Relaxed structures: P63/mmc Hf3Al3C5(0001) on Fm-3m Cu(111)

4 cells of Hf3Al3C5(0001) on 7 of Cu(111), with [1-210] along [2-31]; the film is strained by +0.8% and +0.8% in the plane and −0.4% along its normal. The learned potential PET-MAD placed the film on the substrate, for up to three pairs of terminations. DFT then relaxed up to 6 Å on each side of the interface, with the rest of the substrate held and the rest of the film rigid, and the same atoms of each slab alone.

The interface (12 Al, 20 C, 42 Cu and 12 Hf atoms), relaxed in r2SCAN+rVV10:
86
Lattice="-1.262 6.5574 0 -5.0479 -4.3716 0 0 0 38.4" pbc="T T F"
Cu -5.047 -1.462 7.025
Cu -2.523 -1.462 7.025
Cu -3.785 0.724 7.025
Cu -1.261 0.724 7.025
Cu -5.047 2.91 7.025
Cu -2.523 2.91 7.025
Cu -1.261 5.095 7.025
Cu -5.048 -2.92 9.053
Cu -3.786 -0.734 9.053
Cu -1.262 -0.734 9.053
Cu -5.048 1.452 9.053
Cu -2.524 1.452 9.053
Cu -3.786 3.638 9.053
Cu -1.262 3.638 9.053
Cu -3.781 -2.184 11.085
Cu -5.043 0.002 11.085
Cu -2.519 0.002 11.085
Cu -6.305 2.188 11.085
Cu -3.781 2.188 11.085
Cu -1.257 2.188 11.085
Cu -2.519 4.374 11.085
Cu -5.048 -1.452 13.111
Cu -2.51 -1.46 13.14
Cu -3.792 0.735 13.134
Cu -1.272 0.727 13.144
Cu -5.041 2.927 13.135
Cu -2.518 2.91 13.136
Cu -1.26 5.118 13.145
Cu -5.056 -2.913 15.143
Cu -3.774 -0.738 15.145
Cu -1.247 3.657 15.148
Cu -1.258 -0.728 15.227
Cu -2.55 1.447 15.204
Cu -5.037 1.494 15.199
Cu -3.75 3.623 15.198
Cu -3.775 -2.198 17.14
Cu -5.018 0.01 17.147
Cu -1.255 2.199 17.151
Cu -5.043 -4.348 17.285
Cu -2.525 -0.014 17.286
Cu -2.488 4.369 17.291
Cu -3.772 2.191 17.516
Al -3.794 -2.904 19.455
Al -1.252 -0.692 19.451
Al -4.377 0.398 19.456
Al -1.894 2.616 19.455
C -3.143 -1.065 20.319
C -0.63 1.133 20.321
C -3.775 2.222 20.309
C -1.246 4.415 20.321
Hf -5.039 -1.421 21.732
Hf -2.509 0.764 21.736
Hf -5.674 1.852 21.737
Hf -3.149 4.048 21.736
C -3.776 -2.878 23.012
C -1.253 -0.693 23.012
C -4.408 0.401 23.012
C -1.884 2.585 23.012
Hf -3.146 -1.056 24.359
Hf -0.621 1.13 24.359
Hf -3.777 2.223 24.356
Hf -1.253 4.407 24.359
C -5.039 -1.421 25.694
C -2.515 0.764 25.694
C -5.67 1.857 25.694
C -3.146 4.043 25.694
Hf -3.776 -2.879 26.982
Hf -1.253 -0.694 26.982
Hf -4.407 0.399 26.982
Hf -1.884 2.585 26.982
C -3.146 -1.057 28.361
C -0.622 1.129 28.361
C -3.777 2.221 28.361
C -1.253 4.407 28.361
Al -5.039 -1.42 29.265
Al -2.515 0.766 29.265
Al -5.67 1.859 29.265
Al -3.146 4.044 29.265
C -5.04 -1.427 31.225
C -2.516 0.759 31.225
C -5.671 1.852 31.225
C -3.147 4.038 31.225
Al -3.147 -1.062 31.434
Al -0.623 1.124 31.434
Al -3.778 2.217 31.434
Al -1.254 4.402 31.434

The strained slab of P63/mmc Hf3Al3C5(0001) alone (12 Al, 20 C and 12 Hf atoms), relaxed in r2SCAN+rVV10:
44
Lattice="-1.262 6.5574 0 -5.0479 -4.3716 0 0 0 25.6" pbc="T T F"
Al -3.776 -2.867 6.854
Al -1.252 -0.681 6.854
Al -4.407 0.412 6.853
Al -1.883 2.598 6.853
C -3.145 -1.045 7.428
C -0.621 1.14 7.427
C -3.776 2.233 7.427
C -1.252 4.419 7.428
Hf -5.039 -1.412 9.081
Hf -2.515 0.774 9.081
Hf -5.67 1.866 9.081
Hf -3.146 4.052 9.081
C -3.777 -2.87 10.264
C -1.253 -0.684 10.264
C -4.408 0.409 10.264
C -1.884 2.595 10.264
Hf -3.146 -1.047 11.643
Hf -0.622 1.138 11.643
Hf -3.777 2.231 11.643
Hf -1.253 4.417 11.643
C -5.04 -1.413 12.964
C -2.516 0.773 12.964
C -5.671 1.865 12.964
C -3.147 4.051 12.964
Hf -3.777 -2.871 14.252
Hf -1.254 -0.685 14.252
Hf -4.409 0.408 14.252
Hf -1.885 2.593 14.252
C -3.147 -1.049 15.631
C -0.623 1.137 15.631
C -3.778 2.23 15.631
C -1.254 4.415 15.631
Al -5.04 -1.412 16.535
Al -2.516 0.774 16.535
Al -5.671 1.867 16.535
Al -3.147 4.053 16.535
C -5.041 -1.418 18.495
C -2.517 0.767 18.495
C -5.672 1.86 18.495
C -3.148 4.046 18.495
Al -3.148 -1.054 18.703
Al -0.624 1.132 18.703
Al -3.779 2.225 18.703
Al -1.255 4.411 18.703

The interface (12 Al, 20 C, 42 Cu and 12 Hf atoms), relaxed in r2SCAN+rVV10:
86
Lattice="-1.262 6.5574 0 -5.0479 -4.3716 0 0 0 38.4" pbc="T T F"
Cu -5.047 -1.462 7.203
Cu -2.523 -1.462 7.203
Cu -3.785 0.724 7.203
Cu -1.261 0.724 7.203
Cu -5.047 2.91 7.203
Cu -2.523 2.91 7.203
Cu -1.261 5.095 7.203
Cu -5.048 -2.92 9.231
Cu -3.786 -0.734 9.231
Cu -1.262 -0.734 9.231
Cu -5.048 1.452 9.231
Cu -2.524 1.452 9.231
Cu -3.786 3.638 9.231
Cu -1.262 3.638 9.231
Cu -3.781 -2.184 11.263
Cu -5.043 0.002 11.263
Cu -2.519 0.002 11.263
Cu -6.305 2.188 11.263
Cu -3.781 2.188 11.263
Cu -1.257 2.188 11.263
Cu -2.519 4.374 11.263
Cu -5.039 -1.449 13.314
Cu -3.793 0.715 13.299
Cu -1.263 0.72 13.316
Cu -5.03 2.919 13.299
Cu -2.534 2.924 13.32
Cu -1.275 5.116 13.3
Cu -2.527 -1.455 13.365
Cu -4.995 -2.923 15.302
Cu -2.545 1.421 15.307
Cu -5.038 1.455 15.314
Cu -1.268 3.682 15.306
Cu -1.245 -0.753 15.454
Cu -3.764 -0.713 15.456
Cu -3.8 3.642 15.462
Cu -1.25 2.184 17.133
Cu -5.15 0.058 17.387
Cu -3.767 2.054 17.393
Cu -6.185 2.258 17.376
Cu -3.89 -2.029 17.554
Cu -2.314 0.024 17.552
Cu -2.583 4.194 17.555
Al -3.775 -0.004 19.59
C -5.024 1.473 19.576
Al -1.238 2.202 19.585
Al -4.371 3.293 19.591
Al -1.88 5.5 19.584
C -4.388 -1.827 19.656
C -1.891 0.385 19.654
C -2.485 3.674 19.657
Al -4.391 -1.816 21.64
Al -1.879 0.382 21.639
Al -5.025 1.473 21.628
Al -2.493 3.667 21.64
C -3.77 0.018 22.401
C -1.238 2.202 22.404
C -4.389 3.288 22.401
C -1.864 5.488 22.402
Hf -5.026 -3.632 23.897
Hf -2.501 -1.444 23.897
Hf -5.655 -0.352 23.897
Hf -3.133 1.836 23.897
C -4.394 -1.807 25.128
C -1.87 0.379 25.128
C -5.024 1.472 25.128
C -2.501 3.658 25.128
Hf -3.763 0.015 26.48
Hf -1.239 2.201 26.48
Hf -4.394 3.294 26.48
Hf -1.87 5.48 26.48
C -5.026 -3.63 27.843
C -2.502 -1.444 27.843
C -5.657 -0.351 27.843
C -3.133 1.835 27.843
Hf -4.395 -1.807 29.025
Hf -1.871 0.379 29.025
Hf -5.026 1.472 29.025
Hf -2.502 3.657 29.025
C -3.76 0.015 30.733
C -1.236 2.201 30.733
C -4.391 3.294 30.733
C -1.867 5.479 30.733
Al -5.022 -3.626 31.216
Al -2.498 -1.441 31.216
Al -5.653 -0.348 31.216
Al -3.129 1.838 31.216

The strained slab of P63/mmc Hf3Al3C5(0001) alone (12 Al, 20 C and 12 Hf atoms), relaxed in r2SCAN+rVV10:
44
Lattice="-1.262 6.5574 0 -5.0479 -4.3716 0 0 0 25.6" pbc="T T F"
Al -3.763 0.021 6.886
Al -1.239 2.207 6.886
Al -4.394 3.299 6.886
Al -1.87 5.485 6.886
C -4.393 -1.797 7.09
C -1.869 0.389 7.09
C -5.024 1.482 7.09
C -2.5 3.667 7.09
Al -4.393 -1.798 9.052
Al -1.869 0.388 9.052
Al -5.024 1.481 9.052
Al -2.5 3.667 9.052
C -3.762 0.024 9.951
C -1.238 2.209 9.951
C -4.393 3.302 9.951
C -1.869 5.488 9.951
Hf -5.023 -3.62 11.337
Hf -2.499 -1.434 11.337
Hf -5.654 -0.341 11.337
Hf -3.131 1.845 11.337
C -4.393 -1.799 12.623
C -1.869 0.387 12.623
C -5.024 1.48 12.623
C -2.5 3.666 12.623
Hf -3.762 0.023 13.976
Hf -1.238 2.209 13.976
Hf -4.393 3.302 13.976
Hf -1.869 5.487 13.976
C -5.025 -3.622 15.338
C -2.501 -1.436 15.338
C -5.656 -0.343 15.338
C -3.132 1.843 15.338
Hf -4.394 -1.799 16.52
Hf -1.87 0.387 16.52
Hf -5.025 1.48 16.52
Hf -2.501 3.665 16.52
C -3.759 0.023 18.229
C -1.235 2.208 18.229
C -4.39 3.301 18.229
C -1.866 5.487 18.229
Al -5.021 -3.619 18.712
Al -2.497 -1.433 18.712
Al -5.652 -0.34 18.712
Al -3.128 1.846 18.712
